Relaxed surfaces of CoN (P42/mnm)

Miller indices refer to the conventional cell with roughly a = 5.2 Å, c = 3.0 Å. A slab's termination, or an adsorbate's site, needn't be the most stable one. Unless it was free, the lattice is the bulk crystal's, which may come from another functional.

A (100) slab (16 Co and 16 N atoms), relaxed in r2SCAN with the first 16 atoms held:
32
Lattice="5.8325 0 0 -2.9163 5.3303 0 0 0 22.8834" pbc="T T F"
Co -1.458 4.432 9.675
Co 1.458 4.432 9.675
N 1.458 0.984 9.76
N 4.374 0.984 9.76
Co 0 1.767 10.543
Co 2.916 1.767 10.543
N 0 3.649 10.458
N 2.916 3.649 10.458
Co 0 3.564 12.34
Co 2.916 3.564 12.34
N 0 1.681 12.426
N 2.916 1.681 12.426
N -1.458 4.346 13.123
N 1.458 4.346 13.123
Co 1.458 0.899 13.208
Co 4.374 0.899 13.208
N 0.084 1.717 7.222
N 3 1.717 7.222
Co 0.041 3.486 7.178
Co 2.957 3.486 7.178
N -1.425 4.36 7.765
N 1.492 4.36 7.765
Co 1.515 0.927 7.861
Co 4.431 0.927 7.861
Co -1.402 4.403 15.023
Co 1.515 4.403 15.023
N 1.492 0.97 15.119
N 4.408 0.97 15.119
Co 0.041 1.844 15.706
Co 2.957 1.844 15.706
N 0.084 3.613 15.662
N 3 3.613 15.662

A (101) slab (40 Co and 40 N atoms), relaxed in r2SCAN with the first 32 atoms held:
80
Lattice="6.0759 0 0 0 10.6606 0 0 0 25.198" pbc="T T F"
Co 4.765 0.899 10.472
Co 1.727 1.767 10.472
N 1.801 3.649 10.513
N 4.839 4.346 10.513
Co 4.765 6.229 10.472
Co 1.727 7.097 10.472
N 1.801 8.979 10.513
N 4.839 9.677 10.513
N 1.713 0.984 12.127
N 4.751 1.681 12.127
N 1.713 6.314 12.127
N 4.751 7.012 12.127
Co 4.826 3.564 12.168
Co 1.788 4.432 12.168
Co 4.826 8.894 12.168
Co 1.788 9.762 12.168
Co 3.365 0.899 13.03
Co 0.327 1.767 13.03
Co 3.365 6.229 13.03
Co 0.327 7.097 13.03
N 0.402 3.649 13.071
N 3.44 4.346 13.071
N 0.402 8.979 13.071
N 3.44 9.677 13.071
N 0.314 0.984 14.685
N 3.352 1.681 14.685
Co 3.426 3.564 14.726
Co 0.389 4.432 14.726
N 0.314 6.314 14.685
N 3.352 7.012 14.685
Co 3.426 8.894 14.726
Co 0.389 9.762 14.726
N 4.467 0.975 7.152
N 1.429 1.69 7.152
Co 1.481 3.426 7.23
Co 4.519 4.57 7.23
N 4.467 6.306 7.152
N 1.429 7.02 7.152
Co 1.481 8.756 7.23
Co 4.519 9.9 7.23
Co 0.059 0.883 7.882
Co 3.096 1.782 7.882
N 3.157 3.649 7.892
N 0.119 4.347 7.892
Co 0.058 6.213 7.882
Co 3.096 7.113 7.882
N 3.157 8.979 7.892
N 0.119 9.677 7.892
N 3.106 0.998 9.542
N 0.068 1.667 9.542
N 3.106 6.328 9.542
N 0.068 6.997 9.542
Co 0.146 3.563 9.596
Co 3.184 4.433 9.596
Co 0.146 8.893 9.596
Co 3.184 9.763 9.596
Co 1.96 0.908 15.609
Co 4.998 1.757 15.609
Co 1.96 6.238 15.609
Co 4.998 7.088 15.609
N 5.069 3.674 15.654
N 2.031 4.321 15.654
N 5.069 9.004 15.654
N 2.031 9.652 15.654
N 5.007 0.999 17.34
N 1.969 1.666 17.34
Co 2.03 3.527 17.292
Co 5.068 4.469 17.292
N 5.007 6.329 17.34
N 1.969 6.996 17.34
Co 2.03 8.857 17.292
Co 5.068 9.799 17.292
Co 0.594 0.75 17.958
Co 3.632 1.915 17.958
N 3.684 3.66 17.989
N 0.646 4.336 17.989
Co 0.594 6.08 17.958
Co 3.632 7.246 17.958
N 3.684 8.99 17.989
N 0.646 9.666 17.989

A (301) slab (56 Co and 56 N atoms, net moment 3.2 μB), relaxed in r2SCAN with the first 64 atoms held:
112
Lattice="10.2447 0 0 0 10.6606 0 0 0 24.8043" pbc="T T F"
N 1.016 0.984 10.045
N 6.139 1.681 10.045
N 1.016 6.314 10.045
N 6.139 7.012 10.045
Co 4.486 0.899 10.135
Co 9.608 1.767 10.135
Co 6.183 3.564 10.117
Co 1.061 4.432 10.117
Co 4.486 6.229 10.135
Co 9.608 7.097 10.135
Co 6.183 8.894 10.117
Co 1.061 9.762 10.117
N 9.653 3.649 10.208
N 4.53 4.346 10.208
N 9.653 8.979 10.208
N 4.53 9.677 10.208
N 8.77 0.984 11.562
N 3.648 1.681 11.562
Co 3.692 3.564 11.635
Co 8.815 4.432 11.635
N 8.77 6.314 11.562
N 3.648 7.012 11.562
Co 3.692 8.894 11.635
Co 8.815 9.762 11.635
Co 1.996 0.899 11.652
Co 7.118 1.767 11.652
N 7.162 3.649 11.725
N 2.04 4.346 11.725
Co 1.996 6.229 11.652
Co 7.118 7.097 11.652
N 7.162 8.979 11.725
N 2.04 9.677 11.725
N 6.28 0.984 13.079
N 1.158 1.681 13.079
N 6.28 6.314 13.079
N 1.158 7.012 13.079
Co 9.75 0.899 13.17
Co 4.628 1.767 13.17
Co 1.202 3.564 13.152
N 4.672 3.649 13.242
N 9.794 4.346 13.242
Co 6.324 4.432 13.152
Co 9.75 6.229 13.17
Co 4.628 7.097 13.17
Co 1.202 8.894 13.152
N 4.672 8.979 13.242
N 9.794 9.677 13.242
Co 6.324 9.762 13.152
N 3.79 0.984 14.597
N 8.912 1.681 14.597
N 3.79 6.314 14.597
N 8.912 7.012 14.597
Co 7.259 0.899 14.687
Co 2.137 1.767 14.687
Co 8.956 3.564 14.669
Co 3.834 4.432 14.669
Co 7.259 6.229 14.687
Co 2.137 7.097 14.687
Co 8.956 8.894 14.669
Co 3.834 9.762 14.669
N 2.181 3.649 14.76
N 7.304 4.346 14.76
N 2.181 8.979 14.76
N 7.304 9.677 14.76
N 5.825 1.013 7.174
N 4.357 3.686 7.199
N 5.77 6.328 7.165
N 4.376 9.076 7.234
Co 5.848 4.577 7.311
Co 5.882 9.917 7.296
Co 4.702 7.484 7.931
Co 4.736 2.16 7.956
Co 6.967 0.931 8.58
N 3.462 0.982 8.559
Co 3.549 4.397 8.626
N 3.45 6.313 8.573
Co 6.951 6.28 8.569
N 8.511 1.75 8.652
N 7.07 4.429 8.662
N 8.509 7.063 8.665
N 1.91 9.021 8.74
Co 3.507 9.729 8.653
N 7.075 9.749 8.66
Co 8.57 3.487 8.758
N 1.937 3.698 8.755
Co 8.583 8.806 8.753
Co 2.329 2.112 9.4
Co 2.321 7.449 9.415
Co 6.021 3.201 15.413
Co 6.007 8.526 15.41
N 6.4 6.934 16.045
N 1.217 0.883 16.11
Co 4.843 0.923 16.14
N 6.436 1.622 16.073
Co 9.953 1.84 16.061
N 10.043 3.586 16.128
N 1.223 6.23 16.122
Co 9.948 7.151 16.062
N 10.041 8.907 16.122
N 4.891 4.336 16.224
Co 1.358 4.378 16.23
Co 4.781 6.264 16.173
Co 1.355 9.711 16.217
N 4.882 9.663 16.242
Co 3.59 8.503 16.843
Co 3.628 3.168 16.877
Co 2.425 0.752 17.478
Co 2.471 6.095 17.461
N 3.945 1.569 17.557
N 2.563 4.345 17.614
N 3.967 6.975 17.596
N 2.504 9.656 17.621

A (201) slab (48 Co and 48 N atoms), relaxed in r2SCAN with the first 36 atoms held:
96
Lattice="9.5311 0 0 3.5692 8.8376 0 0 0 25.3092" pbc="T T F"
N 3.189 0.965 10.43
N 9.739 5.383 10.43
N 8.735 0.65 10.945
N 5.754 5.068 10.945
Co 6.854 3.54 11.008
Co 3.873 7.959 11.008
Co 6.967 0.401 11.351
N 5.962 1.994 11.413
Co 3.986 4.82 11.351
N 2.981 6.413 11.413
N 1.196 2.835 11.928
N 7.747 7.254 11.928
Co 3.172 0.009 11.991
Co 9.722 4.428 11.991
Co 9.835 1.289 12.334
Co 6.854 5.708 12.334
N 7.955 4.18 12.397
N 4.974 8.598 12.397
N 3.969 3.864 12.912
N 10.519 8.283 12.912
Co 5.07 2.336 12.975
Co 11.62 6.755 12.975
Co 2.201 3.616 13.318
Co 8.752 8.035 13.318
N 4.177 0.79 13.381
N 10.728 5.209 13.381
N 8.943 1.631 13.896
N 5.962 6.05 13.896
Co 7.938 3.224 13.959
Co 4.957 7.643 13.959
Co 8.051 0.085 14.302
Co 5.07 4.504 14.302
N 6.17 2.976 14.365
N 3.189 7.394 14.365
N 2.185 2.661 14.879
N 8.735 7.079 14.879
N 2.788 3.162 7.092
N 9.338 7.581 7.092
Co 3.585 1.606 7.355
Co 10.135 6.025 7.355
Co 1.186 2.864 7.57
N 9.784 4.314 7.608
Co 7.736 7.283 7.57
N 6.803 8.733 7.608
N 7.539 0.99 8.137
N 4.558 5.409 8.137
Co 3.943 3.785 8.313
Co 10.493 8.204 8.313
N 4.89 2.189 8.449
N 11.44 6.608 8.449
Co 6.643 2.439 8.486
Co 3.663 6.857 8.486
Co 2.122 0.441 8.909
Co 8.672 4.859 8.909
N 0.969 1.903 9.036
N 7.52 6.321 9.036
Co 8.721 1.642 9.383
Co 5.74 6.06 9.383
N 7.873 3.337 9.512
N 4.892 7.756 9.512
N 3.032 4.049 9.911
N 9.582 8.468 9.911
Co 4.976 1.211 10.028
Co 11.526 5.63 10.028
Co 2.127 2.518 10.399
Co 8.677 6.937 10.399
Co 3.26 1.121 14.913
Co 9.81 5.54 14.913
Co 9.936 2.412 15.309
Co 6.955 6.831 15.309
N 8.863 4.018 15.381
N 5.882 8.437 15.381
Co 6.251 1.932 15.848
Co 3.27 6.351 15.848
N 7.101 0.245 15.854
N 4.12 4.664 15.854
N 4.468 1.747 16.207
N 11.018 6.166 16.207
Co 3.248 3.165 16.384
Co 9.798 7.583 16.384
N 9.951 1.409 16.912
N 6.969 5.828 16.911
Co 8.194 1.194 16.984
Co 7.979 4.273 16.975
Co 5.213 5.614 16.984
Co 4.998 8.692 16.975
N 7.272 2.687 17.112
N 4.291 7.106 17.112
N 2.102 3.739 17.646
N 8.651 8.158 17.646
Co 4.203 0.806 17.688
Co 10.753 5.225 17.688
Co 1.779 2.026 17.904
Co 8.328 6.444 17.903
N 2.607 0.477 18.151
N 9.157 4.896 18.151
